Relaxed surfaces of Al2GeTe (I-42d)

Miller indices refer to the conventional cell with roughly a = 6.0 Å, c = 12.1 Å. A slab's termination, or an adsorbate's site, needn't be the most stable one. Unless it was free, the lattice is the bulk crystal's, which may come from another functional.

A (110) slab (12 Al, 6 Ge and 6 Te atoms), relaxed in r2SCAN+rVV10:
24
Lattice="7.3026 0 0 -2.4329 6.8854 0 0 0 25.1647" pbc="T T F"
Ge 2.632 3.439 6.883
Te 4.832 6.858 7.217
Al 0.576 2.506 7.76
Al 2.449 5.672 7.905
Al 3.438 2.513 9.047
Te 6.003 3.484 9.422
Ge 3.532 0.087 9.452
Al -1.229 6.222 9.549
Al 2.431 6.255 11.399
Ge 7.219 0.033 11.512
Te 2.365 3.502 11.464
Al -0.165 2.47 11.736
Al -1.381 5.912 13.429
Te 3.582 0.059 13.701
Ge 6.002 3.475 13.653
Al 3.647 2.812 13.766
Al -0.013 2.779 15.616
Te 7.22 0.041 15.743
Ge 2.316 3.53 15.713
Al 2.221 5.956 16.118
Al 3.665 2.23 17.26
Al -0.64 5.948 17.404
Te 6.049 3.415 17.948
Ge 1.415 6.882 18.282

A (102) slab (20 Al, 10 Ge and 10 Te atoms), relaxed in r2SCAN+rVV10:
40
Lattice="5.9634 0 0 0 16.8653 0 0 0 23.0554" pbc="T T F"
Ge 3.254 6.401 6.924
Ge 3.101 10.602 6.892
Te 2.998 2.145 7.223
Te 2.943 14.755 7.21
Al 2.108 8.502 7.653
Al 1.937 4.581 7.775
Al 1.713 12.339 7.89
Al 1.627 0.006 7.998
Al 4.275 10.7 9.055
Al 4.024 6.392 9.289
Te 5.866 8.444 9.346
Ge 5.797 12.605 9.402
Al 4.577 14.713 9.382
Te 5.838 4.25 9.458
Ge 5.75 16.858 9.508
Al 4.345 1.982 9.617
Al 1.358 0.158 11.423
Al 1.66 4.216 11.528
Ge 2.884 6.339 11.474
Te 2.876 10.548 11.51
Al 1.079 12.649 11.528
Te 2.876 14.749 11.546
Ge 2.884 2.093 11.581
Al 1.358 8.273 11.632
Al 4.345 6.45 13.438
Ge 5.75 8.439 13.547
Te 5.838 4.182 13.598
Al 4.577 10.584 13.674
Ge 5.797 12.692 13.653
Te 5.866 16.853 13.709
Al 4.024 2.04 13.766
Al 4.275 14.597 14.001
Al 1.627 8.425 15.058
Al 1.713 12.958 15.166
Al 1.937 3.851 15.28
Al 2.108 16.795 15.403
Te 2.998 6.287 15.832
Te 2.943 10.542 15.846
Ge 3.254 2.031 16.132
Ge 3.101 14.695 16.163

A (101) slab (12 Al, 6 Ge and 6 Te atoms), relaxed in r2SCAN+rVV10 with the first 10 atoms held:
24
Lattice="5.9634 0 0 -2.9817 6.6662 0 0 0 29.3646" pbc="T T F"
Te 0 1.333 11.567
Al 1.491 5.884 12.464
Ge 2.982 3.999 12.901
Al 1.747 1.999 13.568
Ge 0 6.665 14.234
Al -1.491 4.78 14.671
Te 0 2.665 15.568
Al 4.216 0.665 16.234
Te 2.982 5.331 16.901
Al 1.491 3.217 17.797
Ge -2.62 6.654 7.09
Al 4.585 1.426 7.85
Al 2.131 5.026 8.466
Ge 2.86 2.721 8.903
Al 1.368 0.766 9.274
Te 0.01 5.353 10.158
Al 4.208 3.315 10.918
Ge 3.02 1.362 18.23
Al -1.25 6.08 18.987
Ge -0.087 3.983 19.516
Al 4.466 2.032 20.133
Te 0.103 0.038 21.031
Al 1.81 4.388 20.963
Te 3.103 2.655 22.294

A (211) slab (16 Al, 8 Ge and 8 Te atoms), relaxed in r2SCAN+rVV10 with the first 13 atoms held:
32
Lattice="7.3026 0 0 -0.002 11.1558 0 0 0 24.1211" pbc="T T F"
Al 0.103 6.966 10.17
Te 1.216 2.39 10.383
Al 5.98 3.256 10.933
Te -0.002 9.562 11.034
Al 4.762 10.564 11.247
Ge 6.084 5.578 11.685
Al 3.755 6.306 11.786
Ge 4.868 1.593 12.335
Al 2.538 2.185 12.773
Te 3.649 8.765 12.986
Al 1.11 9.63 13.535
Te 2.433 4.781 13.637
Al 7.196 5.783 13.85
Ge 7.168 10.454 6.943
Te 6.384 7.841 7.711
Al 5.254 0.416 8.037
Te 5.133 3.143 8.264
Al 3.973 8.126 8.69
Ge 3.451 10.424 9.134
Al 1.096 11.029 9.073
Al 2.921 4.09 9.269
Ge 2.477 6.421 9.632
Ge 1.248 0.809 14.38
Al 6.197 1.56 14.452
Ge 7.156 8.018 14.934
Te 6.309 3.974 15.649
Al 4.762 8.447 15.592
Al 2.958 1.801 15.903
Al 3.705 4.498 16.081
Al 1.72 7.409 16.343
Te 4.923 0.021 16.357
Ge 3.794 6.785 17.32
